Relaxed structures: P42/mnm IrO2(110) on R-3c TeO3(12-32)

3 cells of IrO2(110) on 1 of TeO3(12-32), with [1-1-1] along [2-201]; the film is strained by +0.8% and −4.2% in the plane and +1.4% along its normal. The learned potential PET-MAD placed the film on the substrate, for up to three pairs of terminations. DFT then relaxed up to 6 Å on each side of the interface, with the rest of the substrate held and the rest of the film rigid, and the same atoms of each slab alone.

The interface (24 Ir, 120 O and 24 Te atoms), relaxed in r2SCAN+rVV10:
168
Lattice="7.1196 0 0 2.9277 8.1217 0 0 0 46.08" pbc="T T F"
O 3.658 5.203 6.648
O 8.131 5.152 7.533
O 5.44 1.128 8.086
Te 2.784 5.387 8.216
Te 6.191 5.373 8.224
O 4.261 1.736 8.444
O 6.523 7.26 8.356
O 1.329 0.481 8.952
O 4.449 5.697 9.145
O 9.203 6.935 9.098
O 2.383 3.972 9.466
Te 3.166 0.474 9.731
Te 6.64 0.577 9.756
O 7.025 2.445 10.012
O 6.898 5.045 9.989
O 4.91 0.542 10.596
O 4.716 3.448 10.647
O 2.541 1.839 10.947
O 5.66 7.285 11.058
Te 2.933 3.689 11.312
Te 6.484 3.732 11.341
O 0.205 0.088 11.48
O 3.262 5.564 11.589
O 8.274 3.904 11.997
O 8.05 6.633 12.203
O 6.119 2.365 12.631
O 5.856 5.059 12.559
Te 2.714 6.911 12.866
Te 6.275 6.914 12.873
O 3.504 3.303 13.101
O 3.715 0.634 13.223
O 4.497 7.121 13.538
O 1.358 1.783 13.781
O 6.333 0.148 14.096
O 2.352 5.601 14.217
Te 3.138 1.989 14.435
Te 6.698 1.989 14.435
O 6.853 6.5 14.654
O 7.064 3.83 14.775
O 4.918 2.196 15.09
O 4.708 4.979 15.333
O 2.562 3.345 15.648
O 2.773 0.675 15.77
Te 2.928 5.186 15.988
Te 6.487 5.186 15.988
O 7.274 1.574 16.206
O 3.293 7.027 16.328
O 8.267 5.392 16.643
O 5.129 0.054 16.886
O 5.911 6.541 17.201
O 6.122 3.872 17.322
Te 3.349 0.261 17.54
Te 6.909 0.261 17.54
O 3.504 4.771 17.758
O 3.715 2.102 17.88
O 1.569 0.467 18.195
O 1.359 3.251 18.438
O 6.333 1.616 18.753
O 9.471 7.069 18.874
Te 3.138 3.457 19.093
Te 6.698 3.457 19.093
O 6.853 7.967 19.311
O 7.064 5.298 19.432
O 4.918 3.664 19.747
O 4.708 6.447 19.99
O 2.562 4.812 20.305
O 2.752 2.147 20.428
Te 2.94 6.65 20.676
Te 6.491 6.652 20.66
O 0.414 0.388 20.911
O 7.308 3.086 20.868
O 8.276 6.859 21.324
O 5.146 1.55 21.482
O 5.936 8.03 21.88
O 6.104 5.34 22.006
Te 6.939 1.732 22.138
Te 3.391 1.766 22.186
O 3.535 6.202 22.481
O 3.754 3.563 22.577
O 1.603 1.887 22.894
O 8.477 4.712 23.088
O 6.551 0.33 23.317
O 6.432 3.011 23.48
Te 6.766 4.918 23.76
Te 3.17 4.95 23.905
O 7.053 6.845 24.028
O 3.942 1.387 24.07
O 5.119 5.002 24.592
O 4.639 7.736 24.77
Te 7.052 0.28 25.192
O 2.388 6.622 25.175
Te 3.455 -0.001 25.286
O 7.275 4.267 25.836
O 8.525 4.179 26.382
O 2.83 1.375 26.484
O 7.051 6.861 26.551
O 0.047 0.039 27.294
O 5.671 2.729 27.267
O 4.301 5.457 27.281
Ir 8.55 4.119 28.33
O 1.046 2.225 28.432
O 3.248 3.304 28.39
O 8.959 6.02 28.447
O 4.652 0.607 28.518
Ir 2.851 1.398 28.454
Ir 6.413 1.43 28.495
Ir 5.006 4.101 28.451
O 6.748 4.916 28.46
Ir 3.617 6.776 28.509
Ir 7.156 6.833 28.491
O 5.361 7.614 28.554
O 7.115 0.051 29.744
O 5.708 2.763 29.738
O 4.317 5.429 29.748
O 2.867 1.422 30.425
O 8.601 4.113 30.387
O 7.209 6.808 30.445
Ir 3.574 0.053 31.679
Ir 7.131 0.052 31.683
O 5.333 0.851 31.69
O 7.537 1.961 31.677
Ir 2.175 2.764 31.672
Ir 5.734 2.758 31.683
O 3.933 3.558 31.695
O 6.142 4.663 31.684
Ir 4.339 5.463 31.687
Ir 7.902 5.458 31.676
O 2.537 6.264 31.69
O 4.741 7.372 31.681
O 2.877 1.405 32.936
O 8.599 4.112 32.936
O 7.202 6.82 32.936
O 0.021 0.055 33.64
O 5.743 2.763 33.64
O 4.346 5.47 33.64
O 4.679 0.607 34.875
Ir 2.879 1.41 34.901
Ir 6.437 1.407 34.897
O 1.073 2.208 34.932
O 3.282 3.314 34.875
Ir 5.04 4.114 34.897
Ir 8.601 4.117 34.901
O 6.795 4.915 34.932
O 9.004 6.021 34.875
Ir 3.643 6.821 34.897
Ir 7.204 6.825 34.901
O 5.398 7.622 34.932
O 7.08 0.027 36.132
O 5.683 2.734 36.132
O 4.285 5.441 36.132
O 2.919 1.438 36.852
O 1.521 4.146 36.852
O 7.244 6.853 36.852
Ir 0.065 0.089 38.051
Ir 3.623 0.089 38.146
Ir 2.225 2.796 38.146
Ir 5.787 2.796 38.051
Ir 4.39 5.503 38.051
Ir 7.948 5.503 38.146
O 5.39 0.889 38.202
O 7.581 1.991 38.161
O 3.992 3.596 38.202
O 6.184 4.699 38.161
O 2.595 6.303 38.202
O 4.787 7.406 38.161
O 2.907 1.433 39.335
O 1.509 4.14 39.335
O 7.232 6.848 39.335

The strained slab of P42/mnm IrO2(110) alone (24 Ir and 48 O atoms), relaxed in r2SCAN+rVV10:
72
Lattice="7.1196 0 0 2.9277 8.1217 0 0 0 25.6" pbc="T T F"
O 0.255 0.044 6.737
O 5.977 2.752 6.737
O 4.579 5.459 6.737
Ir 6.69 1.406 7.942
O 1.33 2.205 7.914
Ir 5.292 4.113 7.942
O 7.053 4.912 7.914
Ir 3.895 6.82 7.942
O 5.655 7.619 7.914
O 4.927 0.603 7.954
Ir 3.132 1.406 8.031
O 3.53 3.311 7.954
Ir 1.735 4.113 8.031
O 9.252 6.018 7.954
Ir 7.457 6.82 8.031
O 0.254 0.045 9.223
O 5.976 2.752 9.223
O 4.579 5.459 9.223
O 3.002 1.338 9.944
O 1.604 4.045 9.944
O 7.327 6.752 9.944
Ir 0.216 0.022 11.177
Ir 3.773 0.021 11.192
O 5.533 0.82 11.154
O 7.735 1.927 11.204
Ir 2.376 2.728 11.192
Ir 5.939 2.729 11.177
O 4.136 3.526 11.154
O 6.338 4.635 11.204
Ir 4.542 5.436 11.177
Ir 8.098 5.435 11.192
O 2.738 6.234 11.154
O 4.94 7.342 11.204
O 3.078 1.375 12.448
O 1.681 4.082 12.448
O 7.403 6.79 12.448
O 0.222 0.025 13.153
O 5.944 2.732 13.153
O 4.547 5.44 13.153
O 4.88 0.577 14.388
Ir 3.08 1.38 14.414
Ir 6.638 1.377 14.409
O 1.274 2.178 14.445
O 3.483 3.284 14.388
Ir 1.683 4.087 14.414
Ir 5.241 4.084 14.409
O 6.996 4.885 14.445
O 9.205 5.991 14.388
Ir 3.844 6.791 14.409
Ir 7.405 6.795 14.414
O 5.599 7.592 14.445
O 5.884 2.704 15.645
O 4.487 5.411 15.645
O 3.089 8.118 15.645
O 3.12 1.408 16.365
O 1.722 4.115 16.365
O 7.445 6.823 16.365
Ir 0.266 0.058 17.563
Ir 5.989 2.766 17.563
Ir 4.591 5.473 17.563
Ir 3.824 0.059 17.658
O 5.591 0.859 17.715
O 7.782 1.961 17.674
Ir 2.426 2.766 17.658
O 4.193 3.566 17.715
O 6.385 4.668 17.674
Ir 8.149 5.473 17.658
O 2.796 6.273 17.715
O 4.988 7.376 17.674
O 3.108 1.403 18.848
O 1.71 4.11 18.848
O 7.433 6.817 18.848
